Relaxed surfaces of SiC (F-43m)

Miller indices refer to the conventional cell with roughly a = 4.4 Å. A slab's termination, or an adsorbate's site, needn't be the most stable one. Unless it was free, the lattice is the bulk crystal's, which may come from another functional.

A (110) slab (6 C and 6 Si atoms), relaxed in r2SCAN:
12
Lattice="3.0805 0 0 0 4.3565 0 0 0 21.4213" pbc="T T F"
C 1.54 1.03 6.876
Si 0 0.185 7.106
Si 1.54 2.15 8.343
C 0 3.214 8.385
C 1.54 1.068 9.937
Si 0 4.334 9.957
Si 1.54 2.156 11.464
C 0 3.246 11.485
C 1.54 1.036 13.037
Si 0 4.329 13.078
Si 1.54 2.363 14.315
C 0 3.208 14.546

A (110) slab with O added as an adsorbate (24 C, 1 O and 24 Si atoms), relaxed in r2SCAN with the first 24 atoms held:
49
Lattice="6.161 4.3565 0 -6.161 4.3565 0 0 0 21.4213" pbc="T T F"
C -4.621 5.386 5.626
C -1.54 5.386 5.626
C 1.54 5.386 5.626
C 4.621 5.386 5.626
Si 0 0.185 5.856
Si -3.081 4.541 5.856
Si 0 4.541 5.856
Si 3.081 4.541 5.856
Si -1.54 2.15 7.093
Si 1.54 2.15 7.093
C -3.081 3.214 7.135
C 0 3.214 7.135
C 3.081 3.214 7.135
Si -1.54 6.507 7.093
Si 1.54 6.507 7.093
C 0 7.571 7.135
Si -3.081 4.334 8.707
Si 0 4.334 8.707
Si 3.081 4.334 8.707
C -4.621 5.424 8.687
C -1.54 5.424 8.687
C 1.54 5.424 8.687
C 4.621 5.424 8.687
Si 0 8.691 8.707
C 0 3.229 10.213
C -3.058 3.253 10.249
C 3.057 3.253 10.249
Si -1.577 6.534 10.194
Si 1.576 6.534 10.194
C 0 7.571 10.213
Si -1.547 2.125 10.254
Si 1.546 2.125 10.255
Si -0.001 4.49 11.648
C -4.627 5.343 11.815
C 4.626 5.343 11.814
C -1.576 5.453 11.751
C 1.574 5.453 11.751
Si -0.001 8.656 11.757
Si -3.053 4.28 11.888
Si 3.052 4.281 11.888
C 0 3.348 12.944
Si -1.67 6.676 13.122
Si 1.667 6.675 13.122
C -0.001 7.413 13.213
Si -1.302 2.157 13.292
Si 1.302 2.156 13.293
C -2.937 3.113 13.393
C 2.935 3.115 13.394
O -0.003 1.371 14.235

A (110) slab with O added as an adsorbate (24 C, 1 O and 24 Si atoms), relaxed in r2SCAN with the first 24 atoms held:
49
Lattice="6.161 4.3565 0 -6.161 4.3565 0 0 0 21.4213" pbc="T T F"
C -4.621 5.386 5.626
C -1.54 5.386 5.626
C 1.54 5.386 5.626
C 4.621 5.386 5.626
Si 0 0.185 5.856
Si -3.081 4.541 5.856
Si 0 4.541 5.856
Si 3.081 4.541 5.856
Si -1.54 2.15 7.093
Si 1.54 2.15 7.093
C -3.081 3.214 7.135
C 0 3.214 7.135
C 3.081 3.214 7.135
Si -1.54 6.507 7.093
Si 1.54 6.507 7.093
C 0 7.571 7.135
Si -3.081 4.334 8.707
Si 0 4.334 8.707
Si 3.081 4.334 8.707
C -4.621 5.424 8.687
C -1.54 5.424 8.687
C 1.54 5.424 8.687
C 4.621 5.424 8.687
Si 0 8.691 8.707
Si -1.55 2.153 10.219
Si 1.55 2.153 10.219
C -3.09 3.25 10.244
C 0 3.223 10.21
C 3.09 3.25 10.244
Si -1.541 6.509 10.218
Si 1.542 6.509 10.218
C 0 7.604 10.244
Si 0 4.336 11.718
C -1.515 1.07 11.808
C -4.646 5.427 11.808
C -1.551 5.371 11.767
C 1.551 5.371 11.767
Si -3.104 4.32 11.85
Si 3.104 4.32 11.85
Si 0 8.681 11.852
Si -1.584 2.372 13.124
Si 1.584 2.372 13.124
Si -1.498 6.628 13.12
Si 1.498 6.628 13.121
C -3.131 3.187 13.319
C 3.131 3.187 13.319
C 0 7.546 13.285
C 0 3.359 13.423
O 0 4.513 14.117

A (110) slab with S added as an adsorbate (24 C, 1 S and 24 Si atoms), relaxed in r2SCAN with the first 24 atoms held:
49
Lattice="6.161 4.3565 0 -6.161 4.3565 0 0 0 21.4213" pbc="T T F"
C -4.621 5.386 5.626
C -1.54 5.386 5.626
C 1.54 5.386 5.626
C 4.621 5.386 5.626
Si 0 0.185 5.856
Si -3.081 4.541 5.856
Si 0 4.541 5.856
Si 3.081 4.541 5.856
Si -1.54 2.15 7.093
Si 1.54 2.15 7.093
C -3.081 3.214 7.135
C 0 3.214 7.135
C 3.081 3.214 7.135
Si -1.54 6.507 7.093
Si 1.54 6.507 7.093
C 0 7.571 7.135
Si -3.081 4.334 8.707
Si 0 4.334 8.707
Si 3.081 4.334 8.707
C -4.621 5.424 8.687
C -1.54 5.424 8.687
C 1.54 5.424 8.687
C 4.621 5.424 8.687
Si 0 8.691 8.707
Si -1.543 2.149 10.224
Si 1.543 2.149 10.224
C 0 3.246 10.239
C -3.067 3.252 10.246
C 3.067 3.251 10.246
Si -1.559 6.51 10.216
Si 1.559 6.51 10.216
C 0 7.57 10.213
Si 0 8.711 11.684
Si 0 4.333 11.834
C -4.609 5.374 11.757
C -1.518 5.43 11.807
C 1.518 5.43 11.807
C 4.608 5.374 11.758
Si -3.056 4.309 11.862
Si 3.055 4.308 11.863
Si -1.603 6.729 13.111
Si 1.603 6.729 13.11
Si -1.44 2.204 13.206
Si 1.438 2.201 13.207
C -3.013 3.157 13.339
C 0 3.247 13.262
C 3.011 3.155 13.338
C 0.001 7.693 13.354
S 0.002 0.458 14.473

A (110) slab with S added as an adsorbate (24 C, 1 S and 24 Si atoms), relaxed in r2SCAN with the first 24 atoms held:
49
Lattice="6.161 4.3565 0 -6.161 4.3565 0 0 0 21.4213" pbc="T T F"
C -4.621 5.386 5.626
C -1.54 5.386 5.626
C 1.54 5.386 5.626
C 4.621 5.386 5.626
Si 0 0.185 5.856
Si -3.081 4.541 5.856
Si 0 4.541 5.856
Si 3.081 4.541 5.856
Si -1.54 2.15 7.093
Si 1.54 2.15 7.093
C -3.081 3.214 7.135
C 0 3.214 7.135
C 3.081 3.214 7.135
Si -1.54 6.507 7.093
Si 1.54 6.507 7.093
C 0 7.571 7.135
Si -3.081 4.334 8.707
Si 0 4.334 8.707
Si 3.081 4.334 8.707
C -4.621 5.424 8.687
C -1.54 5.424 8.687
C 1.54 5.424 8.687
C 4.621 5.424 8.687
Si 0 8.691 8.707
Si -1.539 2.143 10.229
Si 1.539 2.143 10.228
C -3.069 3.244 10.231
C 3.068 3.244 10.231
Si -1.552 6.523 10.204
Si 1.552 6.523 10.204
C 0 7.594 10.223
C 0 3.248 10.255
Si -3.065 4.304 11.831
Si 3.064 4.304 11.831
Si 0 4.433 11.768
C -4.62 5.351 11.779
C -1.56 5.425 11.776
C 1.56 5.425 11.776
C 4.62 5.351 11.779
Si 0 8.651 11.818
Si -1.544 2.239 13.132
Si 1.543 2.24 13.132
C 0 3.202 13.081
Si -1.56 6.735 13.078
Si 1.56 6.735 13.078
C -3.047 3.196 13.316
C 3.047 3.196 13.316
C 0 7.543 13.295
S 0 2.427 14.804

A (110) slab (24 C and 24 Si atoms), relaxed in HSE06+D4 with the first 24 atoms held:
48
Lattice="6.161 4.3565 0 -6.161 4.3565 0 0 0 21.4213" pbc="T T F"
C -4.621 5.386 5.626
C -1.54 5.386 5.626
C 1.54 5.386 5.626
C 4.621 5.386 5.626
Si 0 0.185 5.856
Si -3.081 4.541 5.856
Si 0 4.541 5.856
Si 3.081 4.541 5.856
Si -1.54 2.15 7.093
Si 1.54 2.15 7.093
C -3.081 3.214 7.135
C 0 3.214 7.135
C 3.081 3.214 7.135
Si -1.54 6.507 7.093
Si 1.54 6.507 7.093
C 0 7.571 7.135
Si -3.081 4.334 8.707
Si 0 4.334 8.707
Si 3.081 4.334 8.707
C -4.621 5.424 8.687
C -1.54 5.424 8.687
C 1.54 5.424 8.687
C 4.621 5.424 8.687
Si 0 8.691 8.707
Si -1.54 2.158 10.198
Si 1.54 2.158 10.198
C -3.081 3.245 10.219
C 0 3.245 10.219
C 3.081 3.245 10.219
Si -1.54 6.514 10.198
Si 1.54 6.514 10.198
C 0 7.601 10.219
Si -3.081 4.329 11.798
Si 0 4.329 11.798
Si 3.081 4.329 11.798
C -4.621 5.388 11.759
C -1.54 5.388 11.759
C 1.54 5.388 11.759
C 4.621 5.388 11.759
Si 0 8.685 11.798
Si -1.54 2.364 13.018
Si 1.54 2.364 13.018
Si -1.54 6.72 13.018
Si 1.54 6.72 13.018
C -3.081 3.2 13.255
C 0 3.2 13.255
C 3.081 3.2 13.255
C 0 7.557 13.255

A (110) slab with O added as an adsorbate (24 C, 1 O and 24 Si atoms), relaxed in HSE06+D4 with the first 24 atoms held:
49
Lattice="6.161 4.3565 0 -6.161 4.3565 0 0 0 21.4213" pbc="T T F"
C -4.621 5.386 5.626
C -1.54 5.386 5.626
C 1.54 5.386 5.626
C 4.621 5.386 5.626
Si 0 0.185 5.856
Si -3.081 4.541 5.856
Si 0 4.541 5.856
Si 3.081 4.541 5.856
Si -1.54 2.15 7.093
Si 1.54 2.15 7.093
C -3.081 3.214 7.135
C 0 3.214 7.135
C 3.081 3.214 7.135
Si -1.54 6.507 7.093
Si 1.54 6.507 7.093
C 0 7.571 7.135
Si -3.081 4.334 8.707
Si 0 4.334 8.707
Si 3.081 4.334 8.707
C -4.621 5.424 8.687
C -1.54 5.424 8.687
C 1.54 5.424 8.687
C 4.621 5.424 8.687
Si 0 8.691 8.707
Si -1.549 2.156 10.202
Si 1.549 2.156 10.202
C -3.09 3.247 10.227
C 0 3.222 10.195
C 3.09 3.247 10.227
Si -1.542 6.51 10.202
Si 1.542 6.51 10.202
C 0 7.601 10.227
Si 0 4.341 11.693
C -1.554 5.366 11.736
C 1.554 5.365 11.736
Si -3.107 4.319 11.819
Si 3.107 4.319 11.819
C -4.648 5.422 11.781
C 4.648 5.423 11.781
Si 0 8.679 11.82
Si -1.582 2.382 13.068
Si 1.582 2.382 13.068
Si -1.496 6.626 13.073
Si 1.497 6.625 13.073
C 0 7.539 13.244
C -3.132 3.178 13.278
C 3.132 3.178 13.278
C 0 3.352 13.376
O 0 4.524 14.04

A (110) slab with S added as an adsorbate (24 C, 1 S and 24 Si atoms), relaxed in HSE06+D4 with the first 24 atoms held:
49
Lattice="6.161 4.3565 0 -6.161 4.3565 0 0 0 21.4213" pbc="T T F"
C -4.621 5.386 5.626
C -1.54 5.386 5.626
C 1.54 5.386 5.626
C 4.621 5.386 5.626
Si 0 0.185 5.856
Si -3.081 4.541 5.856
Si 0 4.541 5.856
Si 3.081 4.541 5.856
Si -1.54 2.15 7.093
Si 1.54 2.15 7.093
C -3.081 3.214 7.135
C 0 3.214 7.135
C 3.081 3.214 7.135
Si -1.54 6.507 7.093
Si 1.54 6.507 7.093
C 0 7.571 7.135
Si -3.081 4.334 8.707
Si 0 4.334 8.707
Si 3.081 4.334 8.707
C -4.621 5.424 8.687
C -1.54 5.424 8.687
C 1.54 5.424 8.687
C 4.621 5.424 8.687
Si 0 8.691 8.707
Si -1.544 2.151 10.207
Si 1.544 2.151 10.207
C -3.067 3.25 10.23
C 0 3.244 10.223
C 3.067 3.25 10.23
Si -1.559 6.513 10.2
Si 1.559 6.513 10.2
C 0 7.567 10.197
Si 0 0.003 11.653
C -4.605 5.369 11.724
C 4.605 5.369 11.724
Si -3.052 4.31 11.832
Si 0 4.332 11.804
Si 3.052 4.309 11.832
C -1.516 5.429 11.782
C 1.517 5.429 11.782
Si -1.602 6.742 13.058
Si 1.603 6.741 13.058
Si -1.437 2.201 13.159
Si 1.436 2.201 13.159
C 0 3.242 13.224
C -3.011 3.151 13.298
C 3.011 3.151 13.298
C 0 7.699 13.311
S 0.003 0.473 14.402
